Relaxed structures from a DFT study of Mg on Mo's site at the coherent twin boundary on (112) in Mo (Im-3m)

They can include metastable forms and reference structures, such as a clean host or a free molecule. Learned potentials proposed many of the starting structures, and made any amorphous part.

A guest at one site (MgMo167), relaxed in r2SCAN with the slip held:
168
Lattice="0 -8.9119 0 8.1861 4.4559 0 0 0 36.1514" pbc="T T T"
Mo 0.905 -6.684 1.231
Mo 3.639 -6.684 1.23
Mo 0.908 -2.228 1.23
Mo 3.635 -2.228 1.23
Mo 6.363 -2.228 1.229
Mo 6.363 2.228 1.232
Mo -0.001 -4.455 2.518
Mo 2.727 -4.457 2.514
Mo 5.459 -4.452 2.513
Mo -0.001 -0.001 2.518
Mo 2.727 0.001 2.514
Mo 5.459 -0.004 2.513
Mo 1.826 -6.684 3.8
Mo 1.823 -2.228 3.811
Mo 4.549 -2.228 3.811
Mo 7.281 -2.228 3.805
Mo 4.547 2.228 3.814
Mo 7.278 2.228 3.8
Mo 3.652 -4.465 5.077
Mo 6.374 -4.459 5.086
Mo 0.92 -4.449 5.079
Mo 0.92 -0.007 5.079
Mo 3.652 0.009 5.077
Mo 6.374 0.003 5.086
Mo 8.177 -2.228 6.336
Mo 2.706 -6.684 6.384
Mo 2.72 -2.228 6.376
Mo 5.44 -2.228 6.369
Mo 5.464 2.228 6.373
Mo 8.17 2.228 6.372
Mo 4.553 -4.463 7.623
Mo 1.837 -4.427 7.616
Mo 7.289 -4.438 7.641
Mo 1.837 -0.029 7.616
Mo 4.553 0.007 7.623
Mo 7.289 -0.018 7.641
Mg 0.853 -6.684 8.986
Mo 3.685 -6.684 8.986
Mo 0.894 -2.228 8.986
Mo 3.648 -2.228 8.986
Mo 6.261 -2.228 8.986
Mo 6.373 2.228 8.986
Mo 4.553 -4.463 10.349
Mo 7.289 -4.438 10.331
Mo 4.553 0.007 10.349
Mo 7.289 -0.018 10.331
Mo 1.837 -4.427 10.356
Mo 1.837 -0.029 10.356
Mo 2.706 -6.684 11.588
Mo 2.72 -2.228 11.596
Mo 5.44 -2.228 11.602
Mo 8.177 -2.228 11.636
Mo 5.464 2.228 11.599
Mo 8.17 2.228 11.6
Mo 3.652 -4.465 12.895
Mo 6.374 -4.459 12.886
Mo 0.92 -4.449 12.893
Mo 0.92 -0.007 12.893
Mo 3.652 0.009 12.895
Mo 6.374 0.003 12.886
Mo 1.826 -6.684 14.172
Mo 1.823 -2.228 14.161
Mo 4.549 -2.228 14.161
Mo 7.281 -2.228 14.167
Mo 4.547 2.228 14.158
Mo 7.278 2.228 14.171
Mo -0.001 -4.455 15.454
Mo 2.727 -4.457 15.458
Mo 5.459 -4.452 15.459
Mo -0.001 -0.001 15.454
Mo 2.727 0.001 15.458
Mo 5.459 -0.004 15.459
Mo 0.905 -6.684 16.741
Mo 3.639 -6.684 16.742
Mo 0.908 -2.228 16.742
Mo 3.635 -2.228 16.742
Mo 6.363 -2.228 16.743
Mo 6.363 2.228 16.74
Mo 1.817 -4.456 18.026
Mo 4.545 -4.456 18.029
Mo 7.275 -4.457 18.029
Mo 1.817 0 18.026
Mo 4.545 0 18.029
Mo 7.275 0.001 18.029
Mo 2.727 -6.684 19.311
Mo 2.727 -2.228 19.312
Mo 5.456 -2.228 19.31
Mo 8.185 -2.228 19.311
Mo 5.456 2.228 19.313
Mo 8.184 2.228 19.311
Mo 0.91 -4.456 20.598
Mo 3.639 -4.455 20.597
Mo 6.367 -4.456 20.598
Mo 0.91 0 20.598
Mo 3.639 0 20.597
Mo 6.367 0 20.598
Mo 1.815 -6.684 21.887
Mo 1.814 -2.228 21.887
Mo 4.543 -2.228 21.887
Mo 7.271 -2.228 21.887
Mo 4.543 2.228 21.887
Mo 7.271 2.228 21.887
Mo 2.72 -4.457 23.167
Mo 5.448 -4.456 23.166
Mo 8.177 -4.456 23.166
Mo 2.72 0.001 23.167
Mo 5.448 0 23.166
Mo 8.177 0 23.166
Mo 0.917 -6.684 24.453
Mo 3.646 -6.684 24.454
Mo 0.918 -2.228 24.452
Mo 3.646 -2.228 24.453
Mo 6.375 -2.228 24.453
Mo 6.374 2.228 24.453
Mo 1.818 -4.456 25.706
Mo 4.547 -4.456 25.706
Mo 7.275 -4.456 25.706
Mo 1.818 0 25.706
Mo 4.547 0 25.706
Mo 7.275 0 25.706
Mo 0.019 -6.684 27.062
Mo 2.749 -6.684 27.062
Mo 0.018 -2.228 27.062
Mo 2.747 -2.228 27.062
Mo 5.476 -2.228 27.062
Mo 5.477 2.228 27.062
Mo 1.818 -4.456 28.418
Mo 4.547 -4.456 28.417
Mo 7.275 -4.456 28.417
Mo 1.818 0 28.418
Mo 4.547 0 28.417
Mo 7.275 0 28.417
Mo 0.917 -6.684 29.67
Mo 3.646 -6.684 29.67
Mo 0.918 -2.228 29.671
Mo 3.646 -2.228 29.671
Mo 6.375 -2.228 29.67
Mo 6.374 2.228 29.671
Mo 2.72 -4.457 30.957
Mo 5.448 -4.456 30.957
Mo 8.177 -4.456 30.957
Mo 2.72 0.001 30.957
Mo 5.448 0 30.957
Mo 8.177 0 30.957
Mo 1.815 -6.684 32.236
Mo 1.814 -2.228 32.237
Mo 4.543 -2.228 32.236
Mo 7.271 -2.228 32.237
Mo 4.543 2.228 32.237
Mo 7.271 2.228 32.236
Mo 0.91 -4.456 33.525
Mo 3.639 -4.455 33.526
Mo 6.367 -4.456 33.525
Mo 0.91 0 33.525
Mo 3.639 0 33.526
Mo 6.367 0 33.525
Mo 2.727 -6.684 34.812
Mo 2.727 -2.228 34.811
Mo 5.456 -2.228 34.813
Mo 8.185 -2.228 34.812
Mo 5.456 2.228 34.811
Mo 8.184 2.228 34.813
Mo 1.817 -4.456 36.097
Mo 4.545 -4.456 36.095
Mo 7.275 -4.457 36.095
Mo 1.817 0 36.097
Mo 4.545 0 36.095
Mo 7.275 0.001 36.095

A guest at one site (MgMo167), relaxed in r2SCAN with the slip held:
168
Lattice="0 -8.9119 0 8.1861 4.4559 0 0 0 36.1514" pbc="T T T"
Mo 0.906 -6.683 1.233
Mo 3.635 -6.686 1.23
Mo 0.906 -2.229 1.233
Mo 3.635 -2.226 1.23
Mo 6.369 -2.231 1.229
Mo 6.369 2.231 1.229
Mo 2.729 -4.456 2.522
Mo 5.456 -4.456 2.521
Mo 0.004 0 2.521
Mo 2.731 0 2.506
Mo 5.448 0 2.527
Mo 8.182 0 2.511
Mo 1.828 -6.674 3.802
Mo 1.828 -2.238 3.802
Mo 4.564 -2.218 3.8
Mo 7.28 -2.222 3.805
Mo 4.564 2.218 3.8
Mo 7.28 2.222 3.805
Mo 0.907 0 5.046
Mo 0.91 -4.456 5.085
Mo 3.659 -4.456 5.086
Mo 6.371 -4.456 5.089
Mo 3.629 0 5.118
Mo 6.405 0 5.088
Mo 0.017 -6.717 6.395
Mo 2.752 -6.643 6.352
Mo 2.752 -2.269 6.352
Mo 0.017 -2.194 6.395
Mo 5.465 -2.227 6.369
Mo 5.465 2.227 6.369
Mo 1.838 -4.456 7.615
Mo 4.586 -4.456 7.64
Mo 7.248 -4.456 7.639
Mg 1.878 0 7.635
Mo 4.65 0 7.622
Mo 7.302 0 7.627
Mo 3.622 -6.696 8.971
Mo 0.879 -6.643 9.02
Mo 0.879 -2.269 9.02
Mo 3.622 -2.216 8.971
Mo 6.358 -2.226 9.005
Mo 6.358 2.226 9.005
Mo 1.807 -4.456 10.341
Mo 4.528 -4.456 10.337
Mo 4.532 0 10.341
Mo 7.273 -4.456 10.356
Mo 1.796 0 10.351
Mo 7.261 0 10.351
Mo 2.716 -6.685 11.606
Mo 2.716 -2.227 11.606
Mo 5.44 -2.228 11.602
Mo 8.164 -2.221 11.603
Mo 5.44 2.228 11.602
Mo 8.164 2.221 11.603
Mo 0.911 -4.456 12.887
Mo 3.634 -4.456 12.876
Mo 6.364 -4.456 12.887
Mo 0.911 0 12.875
Mo 3.639 0 12.88
Mo 6.364 0 12.892
Mo 1.82 -6.683 14.166
Mo 1.82 -2.228 14.166
Mo 4.548 -2.227 14.168
Mo 7.278 -2.231 14.164
Mo 4.548 2.227 14.168
Mo 7.278 2.231 14.164
Mo 2.725 -4.456 15.455
Mo 5.451 -4.456 15.454
Mo 8.182 -4.456 15.46
Mo 2.721 0 15.454
Mo 5.453 0 15.453
Mo 8.182 0 15.457
Mo 0.908 -6.684 16.742
Mo 3.637 -6.685 16.741
Mo 0.908 -2.228 16.742
Mo 3.637 -2.227 16.741
Mo 6.366 -2.227 16.744
Mo 6.366 2.227 16.744
Mo 1.821 -4.456 18.026
Mo 4.55 -4.456 18.026
Mo 7.278 -4.456 18.024
Mo 1.822 0 18.027
Mo 4.548 0 18.026
Mo 7.277 0 18.025
Mo 0.005 -6.684 19.31
Mo 2.733 -6.684 19.31
Mo 0.005 -2.228 19.31
Mo 2.733 -2.228 19.31
Mo 5.462 -2.229 19.309
Mo 5.462 2.229 19.309
Mo 0.916 -4.456 20.596
Mo 3.645 -4.456 20.596
Mo 6.374 -4.456 20.597
Mo 0.916 0 20.596
Mo 3.646 0 20.596
Mo 6.374 0 20.596
Mo 1.822 -6.684 21.886
Mo 1.822 -2.228 21.886
Mo 4.55 -2.228 21.886
Mo 7.279 -2.228 21.886
Mo 4.55 2.228 21.886
Mo 7.279 2.228 21.886
Mo 0 -4.456 23.165
Mo 2.728 -4.456 23.165
Mo 5.457 -4.456 23.164
Mo 0 0 23.165
Mo 2.728 0 23.165
Mo 5.457 0 23.165
Mo 0.925 -6.684 24.451
Mo 3.655 -6.684 24.451
Mo 0.925 -2.228 24.451
Mo 3.655 -2.228 24.451
Mo 6.383 -2.228 24.451
Mo 6.383 2.228 24.451
Mo 1.828 -4.456 25.705
Mo 4.556 -4.456 25.705
Mo 7.284 -4.456 25.704
Mo 1.828 0 25.706
Mo 4.556 0 25.705
Mo 7.285 0 25.706
Mo 0.019 -6.684 27.059
Mo 2.746 -6.684 27.059
Mo 0.019 -2.228 27.059
Mo 2.746 -2.228 27.059
Mo 5.477 -2.228 27.06
Mo 5.477 2.228 27.06
Mo 1.806 -4.456 28.416
Mo 4.536 -4.456 28.417
Mo 7.264 -4.456 28.415
Mo 1.806 0 28.418
Mo 4.537 0 28.416
Mo 7.264 0 28.418
Mo 0.908 -6.684 29.67
Mo 3.637 -6.684 29.669
Mo 0.908 -2.228 29.67
Mo 3.637 -2.228 29.669
Mo 6.365 -2.228 29.67
Mo 6.365 2.228 29.67
Mo 2.71 -4.456 30.957
Mo 5.439 -4.456 30.956
Mo 8.167 -4.456 30.959
Mo 2.712 0 30.956
Mo 5.438 0 30.957
Mo 8.168 0 30.957
Mo 1.806 -6.684 32.234
Mo 1.806 -2.228 32.234
Mo 4.535 -2.229 32.237
Mo 7.262 -2.228 32.235
Mo 4.535 2.229 32.237
Mo 7.262 2.228 32.235
Mo 0.901 -4.456 33.527
Mo 3.63 -4.456 33.525
Mo 6.36 -4.456 33.527
Mo 0.902 0 33.524
Mo 3.629 0 33.527
Mo 6.359 0 33.524
Mo 2.721 -6.685 34.813
Mo 2.721 -2.227 34.813
Mo 5.449 -2.227 34.809
Mo 8.18 -2.228 34.81
Mo 5.449 2.227 34.809
Mo 8.18 2.228 34.81
Mo 1.815 -4.456 36.097
Mo 4.541 -4.456 36.098
Mo 7.268 -4.456 36.095
Mo 1.813 0 36.102
Mo 4.545 0 36.096
Mo 7.267 0 36.099

A guest at one site (MgMo167), relaxed in r2SCAN with the slip held:
168
Lattice="0 -8.9119 0 8.1861 4.4559 0 0 0 36.1514" pbc="T T T"
Mo 0.916 -6.684 1.219
Mo 3.634 -6.684 1.237
Mo 0.912 -2.228 1.236
Mo 3.639 -2.228 1.237
Mo 6.373 -2.228 1.239
Mo 6.368 2.228 1.229
Mo 2.736 -4.465 2.508
Mo 5.451 -4.462 2.514
Mo 0.002 -4.446 2.512
Mo 0.002 -0.01 2.512
Mo 2.736 0.009 2.508
Mo 5.451 0.006 2.514
Mo 1.803 -6.684 3.828
Mo 1.823 -2.228 3.809
Mo 4.536 -2.228 3.808
Mo 7.263 -2.228 3.754
Mo 4.568 2.228 3.809
Mo 7.26 2.228 3.804
Mo 3.64 -4.457 5.08
Mo 0.925 -4.412 5.06
Mo 6.382 -4.43 5.105
Mo 0.925 -0.044 5.06
Mo 3.64 0.001 5.08
Mo 6.382 -0.026 5.105
Mo 2.757 -6.684 6.36
Mo 2.713 -2.228 6.386
Mo 5.385 -2.228 6.375
Mg 8.168 -2.228 6.382
Mo 5.427 2.228 6.372
Mo 8.163 2.228 6.371
Mo 1.786 -4.479 7.611
Mo 4.531 -4.457 7.637
Mo 1.786 0.023 7.611
Mo 4.531 0.001 7.637
Mo 7.236 -4.498 7.662
Mo 7.236 0.042 7.662
Mo 0.926 -6.684 9.021
Mo 3.628 -6.684 8.989
Mo 0.909 -2.228 8.993
Mo 3.612 -2.228 8.99
Mo 6.358 -2.228 8.968
Mo 6.35 2.228 8.98
Mo 1.841 -4.455 10.346
Mo 4.566 -4.455 10.346
Mo 1.841 -0.001 10.346
Mo 4.566 0 10.346
Mo 7.3 -4.455 10.356
Mo 7.3 -0.001 10.356
Mo 0.001 -6.684 11.603
Mo 2.732 -6.684 11.602
Mo 0 -2.228 11.59
Mo 2.728 -2.228 11.6
Mo 5.464 -2.228 11.593
Mo 5.46 2.228 11.601
Mo 0.929 -4.457 12.888
Mo 3.657 -4.454 12.885
Mo 6.385 -4.456 12.885
Mo 0.929 0.001 12.888
Mo 3.657 -0.002 12.885
Mo 6.385 0 12.885
Mo 1.827 -6.684 14.165
Mo 1.827 -2.228 14.164
Mo 4.557 -2.228 14.165
Mo 7.286 -2.228 14.163
Mo 4.556 2.228 14.167
Mo 7.285 2.228 14.164
Mo 0 -4.456 15.458
Mo 2.731 -4.455 15.457
Mo 5.458 -4.455 15.456
Mo 0 0 15.458
Mo 2.731 -0.001 15.457
Mo 5.458 0 15.456
Mo 0.909 -6.684 16.741
Mo 3.637 -6.684 16.741
Mo 0.908 -2.228 16.742
Mo 3.637 -2.228 16.741
Mo 6.366 -2.228 16.742
Mo 6.365 2.228 16.742
Mo 1.817 -4.456 18.026
Mo 4.546 -4.456 18.026
Mo 7.275 -4.455 18.026
Mo 1.817 0 18.026
Mo 4.546 0 18.026
Mo 7.275 0 18.026
Mo 2.726 -6.684 19.31
Mo 2.725 -2.228 19.31
Mo 5.454 -2.228 19.31
Mo 8.183 -2.228 19.31
Mo 5.454 2.228 19.31
Mo 8.183 2.228 19.31
Mo 0.905 -4.456 20.596
Mo 3.634 -4.456 20.597
Mo 6.363 -4.456 20.597
Mo 0.905 0 20.596
Mo 3.634 0 20.597
Mo 6.363 0 20.597
Mo 1.808 -6.684 21.886
Mo 1.808 -2.228 21.886
Mo 4.537 -2.228 21.886
Mo 7.265 -2.228 21.887
Mo 4.537 2.228 21.887
Mo 7.266 2.228 21.886
Mo 2.712 -4.456 23.165
Mo 5.441 -4.456 23.166
Mo 8.17 -4.456 23.165
Mo 2.712 0 23.165
Mo 5.441 0 23.166
Mo 8.17 0 23.165
Mo 0.908 -6.684 24.452
Mo 3.637 -6.684 24.451
Mo 0.908 -2.228 24.451
Mo 3.637 -2.228 24.451
Mo 6.366 -2.228 24.452
Mo 6.365 2.228 24.452
Mo 1.807 -4.456 25.705
Mo 4.535 -4.456 25.705
Mo 7.264 -4.456 25.705
Mo 1.807 0 25.705
Mo 4.535 0 25.705
Mo 7.264 0.001 25.705
Mo 0.007 -6.684 27.06
Mo 2.737 -6.684 27.061
Mo 0.008 -2.228 27.061
Mo 2.736 -2.228 27.06
Mo 5.465 -2.228 27.061
Mo 5.466 2.228 27.062
Mo 1.821 -4.457 28.414
Mo 4.551 -4.455 28.417
Mo 7.279 -4.455 28.417
Mo 1.821 0.001 28.414
Mo 4.551 -0.001 28.417
Mo 7.279 -0.001 28.417
Mo 0.924 -6.684 29.672
Mo 3.652 -6.684 29.672
Mo 0.923 -2.228 29.671
Mo 3.65 -2.228 29.671
Mo 6.38 -2.228 29.673
Mo 6.38 2.228 29.671
Mo 0 -4.455 30.956
Mo 2.729 -4.455 30.959
Mo 5.456 -4.456 30.957
Mo 0 -0.001 30.956
Mo 2.729 -0.001 30.959
Mo 5.456 0 30.957
Mo 1.821 -6.684 32.236
Mo 1.822 -2.228 32.236
Mo 4.553 -2.228 32.239
Mo 7.28 -2.228 32.234
Mo 4.552 2.228 32.236
Mo 7.279 2.228 32.237
Mo 0.919 -4.457 33.526
Mo 3.646 -4.456 33.524
Mo 6.378 -4.457 33.523
Mo 0.919 0.001 33.526
Mo 3.646 0 33.524
Mo 6.378 0.001 33.523
Mo 0.005 -6.684 34.817
Mo 2.74 -6.684 34.813
Mo 0.009 -2.228 34.814
Mo 2.736 -2.228 34.813
Mo 5.463 -2.228 34.81
Mo 5.463 2.228 34.815
Mo 1.827 -4.458 36.097
Mo 4.56 -4.453 36.096
Mo 7.283 -4.455 36.1
Mo 1.827 0.002 36.097
Mo 4.56 -0.003 36.096
Mo 7.283 -0.001 36.1

A guest at one site (MgMo167), relaxed in r2SCAN with the slip held:
168
Lattice="0 -8.9119 0 8.1861 4.4559 0 0 0 36.1514" pbc="T T T"
Mg 0.91 -6.684 1.236
Mo 3.689 -6.684 1.23
Mo 0.91 -2.228 1.235
Mo 3.65 -2.228 1.242
Mo 6.319 -2.228 1.236
Mo 6.354 2.228 1.224
Mo 2.716 -4.481 2.508
Mo 5.458 -4.456 2.528
Mo 2.716 0.025 2.508
Mo 5.458 0 2.528
Mo 8.169 0.048 2.54
Mo 8.169 4.408 2.54
Mo 1.841 -2.228 3.816
Mo 4.535 -2.228 3.811
Mo 7.302 -2.228 3.788
Mo 4.566 2.228 3.814
Mo 7.279 2.228 3.808
Mo 1.837 -6.684 3.855
Mo 0.917 -4.448 5.095
Mo 3.652 -4.45 5.094
Mo 6.371 -4.448 5.098
Mo 0.917 -0.008 5.095
Mo 3.652 -0.006 5.094
Mo 6.371 -0.008 5.098
Mo 2.72 -6.684 6.373
Mo 2.724 -2.228 6.38
Mo 5.459 -2.228 6.37
Mo 8.174 -2.228 6.387
Mo 5.454 2.228 6.37
Mo 8.18 2.228 6.373
Mo 1.823 -4.457 7.629
Mo 4.547 -4.457 7.632
Mo 7.278 -4.455 7.633
Mo 1.823 0.001 7.629
Mo 4.547 0.002 7.632
Mo 7.278 -0.001 7.633
Mo 0.902 -6.684 8.987
Mo 3.632 -6.684 8.989
Mo 0.9 -2.228 8.989
Mo 3.63 -2.228 8.986
Mo 6.356 -2.228 8.987
Mo 6.359 2.228 8.991
Mo 1.825 -4.455 10.346
Mo 4.555 -4.456 10.349
Mo 7.283 -4.455 10.346
Mo 1.825 -0.001 10.346
Mo 4.555 0 10.349
Mo 7.283 0 10.346
Mo 2.723 -6.684 11.596
Mo 2.724 -2.228 11.598
Mo 5.452 -2.228 11.598
Mo 8.181 -2.228 11.598
Mo 5.453 2.228 11.598
Mo 8.181 2.228 11.599
Mo 0.921 -4.456 12.885
Mo 3.649 -4.456 12.884
Mo 6.378 -4.456 12.886
Mo 0.921 0 12.885
Mo 3.649 0 12.884
Mo 6.378 0 12.886
Mo 1.825 -6.684 14.163
Mo 1.825 -2.228 14.164
Mo 4.553 -2.228 14.164
Mo 7.282 -2.228 14.164
Mo 4.554 2.228 14.163
Mo 7.282 2.228 14.163
Mo 0 -4.456 15.454
Mo 2.728 -4.456 15.454
Mo 5.457 -4.456 15.454
Mo 0 0 15.454
Mo 2.728 0 15.454
Mo 5.457 0 15.454
Mo 0.909 -6.684 16.74
Mo 3.638 -6.684 16.74
Mo 0.909 -2.228 16.74
Mo 3.637 -2.228 16.74
Mo 6.366 -2.228 16.74
Mo 6.367 2.228 16.74
Mo 1.819 -4.456 18.024
Mo 4.548 -4.456 18.024
Mo 7.277 -4.456 18.024
Mo 1.819 0 18.024
Mo 4.548 0 18.024
Mo 7.277 0 18.024
Mo 0 -6.684 19.308
Mo 2.729 -6.684 19.308
Mo 0 -2.228 19.308
Mo 2.729 -2.228 19.308
Mo 5.458 -2.228 19.308
Mo 5.458 2.228 19.308
Mo 0.91 -4.456 20.594
Mo 3.639 -4.456 20.594
Mo 6.367 -4.456 20.594
Mo 0.91 0 20.594
Mo 3.639 0 20.594
Mo 6.367 0 20.594
Mo 1.813 -6.684 21.885
Mo 1.814 -2.228 21.884
Mo 4.542 -2.228 21.884
Mo 7.271 -2.228 21.884
Mo 4.542 2.228 21.884
Mo 7.271 2.228 21.885
Mo 2.718 -4.456 23.164
Mo 5.447 -4.456 23.163
Mo 8.175 -4.456 23.163
Mo 2.718 0 23.164
Mo 5.447 0 23.163
Mo 8.175 0 23.163
Mo 3.643 -6.684 24.449
Mo 3.642 -2.228 24.45
Mo 0.913 -6.684 24.45
Mo 0.913 -2.228 24.45
Mo 6.371 -2.228 24.45
Mo 6.372 2.228 24.45
Mo 1.813 -4.455 25.703
Mo 4.542 -4.456 25.703
Mo 7.269 -4.456 25.703
Mo 1.813 0 25.703
Mo 4.542 0 25.703
Mo 7.269 0 25.703
Mo 0.008 -6.684 27.059
Mo 2.735 -6.684 27.058
Mo 0.009 -2.228 27.061
Mo 2.738 -2.228 27.059
Mo 5.467 -2.228 27.06
Mo 5.465 2.228 27.059
Mo 1.814 -4.457 28.416
Mo 4.542 -4.457 28.411
Mo 7.272 -4.457 28.414
Mo 1.814 0.001 28.416
Mo 4.542 0.001 28.411
Mo 7.272 0.001 28.414
Mo 0.912 -6.684 29.673
Mo 3.647 -6.684 29.67
Mo 0.917 -2.228 29.67
Mo 3.644 -2.228 29.669
Mo 6.369 -2.228 29.668
Mo 6.371 2.228 29.673
Mo 2.721 -4.458 30.955
Mo 5.453 -4.453 30.956
Mo 8.177 -4.455 30.959
Mo 2.721 0.002 30.955
Mo 5.453 -0.003 30.956
Mo 8.177 -0.001 30.959
Mo 1.819 -6.684 32.226
Mo 1.814 -2.228 32.242
Mo 4.541 -2.228 32.243
Mo 7.274 -2.228 32.243
Mo 4.536 2.228 32.243
Mo 7.271 2.228 32.234
Mo 3.646 -4.464 33.518
Mo 6.362 -4.463 33.522
Mo 0.912 -4.447 33.523
Mo 0.912 -0.009 33.523
Mo 3.646 0.008 33.518
Mo 6.362 0.007 33.522
Mo 2.708 -6.684 34.838
Mo 2.731 -2.228 34.819
Mo 5.445 -2.228 34.812
Mo 8.173 -2.228 34.767
Mo 5.475 2.228 34.814
Mo 8.17 2.228 34.809
Mo 4.549 -4.456 36.092
Mo 1.836 -4.411 36.077
Mo 7.291 -4.43 36.112
Mo 1.836 -0.045 36.077
Mo 4.549 0 36.092
Mo 7.291 -0.026 36.112

A guest at one site (MgMo167), relaxed in r2SCAN with the slip held:
168
Lattice="0 -8.9119 0 8.1861 4.4559 0 0 0 36.1514" pbc="T T T"
Mo 3.624 -6.71 1.221
Mo 3.624 -2.202 1.221
Mo 6.366 -2.228 1.24
Mo 6.366 2.228 1.24
Mo 0.892 -6.638 1.256
Mo 0.892 -2.274 1.256
Mo 2.745 -4.456 2.526
Mo 5.438 -4.456 2.521
Mo 0.02 0 2.498
Mo 5.468 0 2.522
Mo 8.184 0 2.518
Mo 2.738 0 2.566
Mo 1.821 -6.676 3.816
Mo 1.821 -2.235 3.816
Mo 4.558 -2.234 3.815
Mo 7.274 -2.235 3.819
Mo 4.558 2.234 3.815
Mo 7.274 2.235 3.819
Mo 0.918 -4.456 5.085
Mo 3.647 -4.456 5.093
Mo 6.383 -4.456 5.085
Mo 0.913 0 5.098
Mo 3.648 0 5.083
Mo 6.378 0 5.085
Mo 2.721 -6.684 6.375
Mo 2.721 -2.228 6.375
Mo 5.446 -2.226 6.38
Mo 8.177 -2.23 6.38
Mo 5.446 2.226 6.38
Mo 8.177 2.23 6.38
Mo 1.822 -4.456 7.632
Mo 4.555 -4.456 7.63
Mo 7.277 -4.456 7.632
Mo 1.828 0 7.624
Mo 4.551 0 7.636
Mo 7.279 0 7.634
Mo 0.901 -6.685 8.989
Mo 3.629 -6.683 8.991
Mo 0.901 -2.227 8.989
Mo 3.629 -2.229 8.991
Mo 6.359 -2.227 8.992
Mo 6.359 2.227 8.992
Mo 1.827 -4.456 10.346
Mo 4.554 -4.456 10.344
Mo 7.283 -4.456 10.346
Mo 1.826 0 10.344
Mo 4.557 0 10.346
Mo 7.287 0 10.347
Mo 2.725 -6.685 11.598
Mo 2.725 -2.227 11.598
Mo 5.454 -2.228 11.599
Mo 8.182 -2.228 11.598
Mo 5.454 2.228 11.599
Mo 8.182 2.228 11.598
Mo 0.922 -4.456 12.886
Mo 3.65 -4.456 12.885
Mo 6.378 -4.456 12.885
Mo 0.922 0 12.885
Mo 3.649 0 12.885
Mo 6.379 0 12.886
Mo 1.825 -6.684 14.163
Mo 1.825 -2.228 14.163
Mo 4.554 -2.228 14.164
Mo 7.283 -2.228 14.164
Mo 4.554 2.228 14.164
Mo 7.283 2.228 14.164
Mo 0 -4.456 15.454
Mo 2.728 -4.456 15.454
Mo 5.457 -4.456 15.454
Mo 0 0 15.454
Mo 2.728 0 15.454
Mo 5.458 0 15.454
Mo 0.909 -6.684 16.74
Mo 3.638 -6.684 16.74
Mo 0.909 -2.228 16.74
Mo 3.638 -2.228 16.74
Mo 6.367 -2.228 16.74
Mo 6.367 2.228 16.74
Mo 1.819 -4.456 18.024
Mo 4.548 -4.456 18.024
Mo 7.276 -4.456 18.024
Mo 1.819 0 18.024
Mo 4.548 0 18.024
Mo 7.277 0 18.024
Mo 0 -6.684 19.308
Mo 2.729 -6.684 19.308
Mo 0 -2.228 19.308
Mo 2.729 -2.228 19.308
Mo 5.458 -2.228 19.308
Mo 5.458 2.228 19.308
Mo 0.91 -4.456 20.594
Mo 3.638 -4.456 20.594
Mo 6.367 -4.456 20.594
Mo 0.91 0 20.594
Mo 3.639 0 20.594
Mo 6.367 0 20.593
Mo 1.813 -6.684 21.884
Mo 1.813 -2.228 21.884
Mo 4.542 -2.228 21.884
Mo 7.271 -2.228 21.884
Mo 4.542 2.228 21.884
Mo 7.271 2.228 21.884
Mo 2.716 -4.456 23.162
Mo 5.446 -4.456 23.162
Mo 8.175 -4.456 23.162
Mo 2.717 0 23.163
Mo 5.446 0 23.163
Mo 8.175 0 23.163
Mo 3.642 -6.684 24.449
Mo 3.642 -2.228 24.449
Mo 6.371 -2.228 24.448
Mo 6.371 2.228 24.448
Mo 0.913 -6.685 24.45
Mo 0.913 -2.227 24.45
Mo 1.811 -4.456 25.701
Mo 4.538 -4.456 25.701
Mo 7.267 -4.456 25.702
Mo 1.812 0 25.704
Mo 4.541 0 25.701
Mo 7.27 0 25.703
Mo 0.009 -6.683 27.056
Mo 2.738 -6.685 27.059
Mo 0.009 -2.229 27.056
Mo 2.738 -2.227 27.059
Mo 5.466 -2.229 27.056
Mo 5.466 2.229 27.056
Mo 1.816 -4.456 28.415
Mo 4.546 -4.456 28.414
Mo 7.273 -4.456 28.412
Mo 1.81 0 28.424
Mo 4.547 0 28.416
Mo 7.27 0 28.418
Mo 0.918 -6.684 29.673
Mo 3.647 -6.686 29.668
Mo 0.918 -2.228 29.673
Mo 3.647 -2.226 29.668
Mo 6.379 -2.229 29.668
Mo 6.379 2.229 29.668
Mo 2.726 0 30.949
Mo 2.721 -4.456 30.963
Mo 5.447 -4.456 30.963
Mo 8.176 -4.456 30.965
Mo 5.441 0 30.963
Mo 8.177 0 30.955
Mo 1.817 -6.676 32.232
Mo 1.817 -2.235 32.232
Mo 4.551 -2.221 32.228
Mo 7.266 -2.222 32.233
Mo 4.551 2.221 32.228
Mo 7.266 2.222 32.233
Mo 0.894 -4.456 33.522
Mo 3.641 -4.456 33.53
Mo 6.356 -4.456 33.526
Mo 0.9 0 33.481
Mo 3.619 0 33.55
Mo 6.386 0 33.527
Mo 0.015 -6.71 34.827
Mo 2.747 -6.638 34.791
Mo 2.747 -2.274 34.791
Mo 0.015 -2.202 34.827
Mo 5.458 -2.228 34.808
Mo 5.458 2.228 34.808
Mo 1.819 -4.456 36.1
Mo 4.56 -4.456 36.108
Mo 7.229 -4.456 36.103
Mg 1.819 0 36.1
Mo 4.596 0 36.096
Mo 7.265 0 36.092
